Relaxed structures: ZrTi2N

In ZrTi2N, one Ti atom in 18 was replaced by Nb, Sn or Hf. All runs used one cell of 36 atoms, in which the atoms and the lattice relaxed.

ZrTi2N (Cmmm), relaxed in HSE06:
{"group": "Cmmm", "cell": {"a": 4.658, "b": 8.455, "c": 3.044}, "sites": [["N", "2b", 0, 0.5, 0], ["Ti", "4j", 0, 0.3405, 0.5], ["Zr", "2a", 0, 0, 0]]}

Nb substituting for Ti in ZrTi2N (Cmmm), 1 in 18, relaxed in r2SCAN:
{"group": "Amm2", "cell": {"a": 9.18, "b": 14.0, "c": 8.506}, "sites": [["N", "2b", 0.5, 0, 0.8339], ["N", "4c", 0.1691, 0, 0.8352], ["N", "4e", 0.5, 0.1665, 0.3337], ["N", "8f", 0.1665, 0.1665, 0.3329], ["Nb", "2a", 0, 0, 0.6667], ["Ti", "2a", 0, 0, 0.9935], ["Ti", "4c", 0.334, 0, 0.9946], ["Ti", "4c", 0.3344, 0, 0.673], ["Ti", "4d", 0, 0.1664, 0.4939], ["Ti", "4d", 0, 0.1669, 0.1723], ["Ti", "8f", 0.3331, 0.1663, 0.4939], ["Ti", "8f", 0.3336, 0.1669, 0.173], ["Zr", "2b", 0.5, 0, 0.3334], ["Zr", "4c", 0.1664, 0, 0.3307], ["Zr", "4e", 0.5, 0.167, 0.8339], ["Zr", "8f", 0.1669, 0.1674, 0.8346]]}

Nb substituting for Ti in ZrTi2N (Cmmm), 1 in 18, relaxed in PBEsol:
{"group": "Amm2", "cell": {"a": 9.11, "b": 13.832, "c": 8.435}, "sites": [["N", "2b", 0.5, 0, 0.8339], ["N", "4c", 0.1689, 0, 0.8353], ["N", "4e", 0.5, 0.1666, 0.3337], ["N", "8f", 0.1665, 0.1665, 0.333], ["Nb", "2a", 0, 0, 0.6662], ["Ti", "2a", 0, 0, 0.9944], ["Ti", "4c", 0.334, 0, 0.9951], ["Ti", "4c", 0.3344, 0, 0.6725], ["Ti", "4d", 0, 0.1664, 0.4945], ["Ti", "4d", 0, 0.1669, 0.1718], ["Ti", "8f", 0.3331, 0.1663, 0.4943], ["Ti", "8f", 0.3336, 0.1669, 0.1725], ["Zr", "2b", 0.5, 0, 0.3334], ["Zr", "4c", 0.1664, 0, 0.3308], ["Zr", "4e", 0.5, 0.167, 0.8338], ["Zr", "8f", 0.167, 0.1673, 0.8344]]}

Nb substituting for Ti in ZrTi2N (Cmmm), 1 in 18, relaxed in HSE06:
{"group": "Amm2", "cell": {"a": 9.14, "b": 13.984, "c": 8.465}, "sites": [["N", "2b", 0.5, 0, 0.8338], ["N", "4c", 0.1691, 0, 0.8354], ["N", "4e", 0.5, 0.1665, 0.3338], ["N", "8f", 0.1665, 0.1665, 0.3329], ["Nb", "2a", 0, 0, 0.6681], ["Ti", "2a", 0, 0, 0.9922], ["Ti", "4c", 0.3341, 0, 0.9935], ["Ti", "4c", 0.3342, 0, 0.6742], ["Ti", "4d", 0, 0.1666, 0.4926], ["Ti", "4d", 0, 0.1669, 0.1733], ["Ti", "8f", 0.3331, 0.1663, 0.4927], ["Ti", "8f", 0.3337, 0.1669, 0.1742], ["Zr", "2b", 0.5, 0, 0.3336], ["Zr", "4c", 0.1664, 0, 0.3307], ["Zr", "4e", 0.5, 0.167, 0.8338], ["Zr", "8f", 0.1668, 0.1674, 0.8346]]}

Sn substituting for Ti in ZrTi2N (Cmmm), 1 in 18, relaxed in r2SCAN:
{"group": "Amm2", "cell": {"a": 9.209, "b": 14.005, "c": 8.535}, "sites": [["N", "2b", 0.5, 0, 0.8365], ["N", "4c", 0.1789, 0, 0.8483], ["N", "4e", 0.5, 0.1673, 0.3342], ["N", "8f", 0.1673, 0.1678, 0.3337], ["Sn", "2a", 0, 0, 0.6383], ["Ti", "2a", 0, 0, 0.9914], ["Ti", "4c", 0.3369, 0, 0.6757], ["Ti", "4c", 0.3378, 0, 0.0016], ["Ti", "4d", 0, 0.1655, 0.1743], ["Ti", "4d", 0, 0.1723, 0.4907], ["Ti", "8f", 0.3336, 0.1676, 0.1737], ["Ti", "8f", 0.334, 0.1675, 0.4935], ["Zr", "2b", 0.5, 0, 0.3349], ["Zr", "4c", 0.1694, 0, 0.3288], ["Zr", "4e", 0.5, 0.167, 0.834], ["Zr", "8f", 0.1657, 0.1644, 0.83]]}

Sn substituting for Ti in ZrTi2N (Cmmm), 1 in 18, relaxed in PBEsol:
{"group": "Amm2", "cell": {"a": 9.136, "b": 13.831, "c": 8.471}, "sites": [["N", "2b", 0.5, 0, 0.8374], ["N", "4c", 0.1772, 0, 0.8471], ["N", "4e", 0.5, 0.1671, 0.3341], ["N", "8f", 0.1673, 0.1679, 0.3333], ["Sn", "2a", 0, 0, 0.6387], ["Ti", "2a", 0, 0, 0.9935], ["Ti", "4c", 0.3369, 0, 0.6761], ["Ti", "4c", 0.3378, 0, 0.0021], ["Ti", "4d", 0, 0.1652, 0.1736], ["Ti", "4d", 0, 0.1727, 0.4905], ["Ti", "8f", 0.3335, 0.1677, 0.1733], ["Ti", "8f", 0.3339, 0.1673, 0.4939], ["Zr", "2b", 0.5, 0, 0.3345], ["Zr", "4c", 0.1692, 0, 0.3292], ["Zr", "4e", 0.5, 0.1668, 0.8345], ["Zr", "8f", 0.1659, 0.1644, 0.8299]]}

Sn substituting for Ti in ZrTi2N (Cmmm), 1 in 18, relaxed in HSE06:
{"group": "Amm2", "cell": {"a": 9.172, "b": 13.983, "c": 8.496}, "sites": [["N", "2b", 0.5, 0, 0.8367], ["N", "4c", 0.1795, 0, 0.8489], ["N", "4e", 0.5, 0.1672, 0.3343], ["N", "8f", 0.1671, 0.1679, 0.3338], ["Sn", "2a", 0, 0, 0.638], ["Ti", "2a", 0, 0, 0.9901], ["Ti", "4c", 0.3374, 0, 0.6768], ["Ti", "4c", 0.338, 0, 0.0007], ["Ti", "4d", 0, 0.1656, 0.1753], ["Ti", "4d", 0, 0.1721, 0.4901], ["Ti", "8f", 0.3336, 0.1677, 0.175], ["Ti", "8f", 0.3339, 0.1675, 0.4923], ["Zr", "2b", 0.5, 0, 0.3342], ["Zr", "4c", 0.1693, 0, 0.3283], ["Zr", "4e", 0.5, 0.1672, 0.834], ["Zr", "8f", 0.1657, 0.1644, 0.83]]}

Hf substituting for Ti in ZrTi2N (Cmmm), 1 in 18, relaxed in r2SCAN:
{"group": "Amm2", "cell": {"a": 9.198, "b": 14.018, "c": 8.535}, "sites": [["Hf", "2a", 0, 0, 0.6644], ["N", "2b", 0.5, 0, 0.8358], ["N", "4c", 0.1703, 0, 0.837], ["N", "4e", 0.5, 0.1665, 0.334], ["N", "8f", 0.1671, 0.167, 0.3318], ["Ti", "2a", 0, 0, 0.9954], ["Ti", "4c", 0.3347, 0, 0.9957], ["Ti", "4c", 0.3361, 0, 0.675], ["Ti", "4d", 0, 0.1671, 0.1719], ["Ti", "4d", 0, 0.1691, 0.4897], ["Ti", "8f", 0.3328, 0.1658, 0.4938], ["Ti", "8f", 0.3339, 0.1672, 0.1733], ["Zr", "2b", 0.5, 0, 0.3331], ["Zr", "4c", 0.1667, 0, 0.3292], ["Zr", "4e", 0.5, 0.1672, 0.8349], ["Zr", "8f", 0.168, 0.1671, 0.8352]]}

Hf substituting for Ti in ZrTi2N (Cmmm), 1 in 18, relaxed in PBEsol:
{"group": "Amm2", "cell": {"a": 9.127, "b": 13.847, "c": 8.466}, "sites": [["Hf", "2a", 0, 0, 0.6636], ["N", "2b", 0.5, 0, 0.8361], ["N", "4c", 0.1703, 0, 0.8373], ["N", "4e", 0.5, 0.1665, 0.334], ["N", "8f", 0.1671, 0.1669, 0.3317], ["Ti", "2a", 0, 0, 0.9957], ["Ti", "4c", 0.3348, 0, 0.9964], ["Ti", "4c", 0.3361, 0, 0.6748], ["Ti", "4d", 0, 0.1671, 0.1715], ["Ti", "4d", 0, 0.1693, 0.49], ["Ti", "8f", 0.3328, 0.1658, 0.4942], ["Ti", "8f", 0.3339, 0.1673, 0.1729], ["Zr", "2b", 0.5, 0, 0.3332], ["Zr", "4c", 0.1668, 0, 0.3291], ["Zr", "4e", 0.5, 0.1671, 0.8348], ["Zr", "8f", 0.1681, 0.1671, 0.8351]]}

Hf substituting for Ti in ZrTi2N (Cmmm), 1 in 18, relaxed in HSE06:
{"group": "Amm2", "cell": {"a": 9.16, "b": 14.0, "c": 8.499}, "sites": [["Hf", "2a", 0, 0, 0.6647], ["N", "2b", 0.5, 0, 0.8359], ["N", "4c", 0.1707, 0, 0.8379], ["N", "4e", 0.5, 0.1665, 0.3341], ["N", "8f", 0.1671, 0.167, 0.3316], ["Ti", "2a", 0, 0, 0.9943], ["Ti", "4c", 0.335, 0, 0.995], ["Ti", "4c", 0.3361, 0, 0.6764], ["Ti", "4d", 0, 0.1673, 0.1727], ["Ti", "4d", 0, 0.1692, 0.4881], ["Ti", "8f", 0.3327, 0.1658, 0.4927], ["Ti", "8f", 0.334, 0.1673, 0.1744], ["Zr", "2b", 0.5, 0, 0.333], ["Zr", "4c", 0.1667, 0, 0.3284], ["Zr", "4e", 0.5, 0.1673, 0.8351], ["Zr", "8f", 0.1681, 0.1671, 0.8355]]}
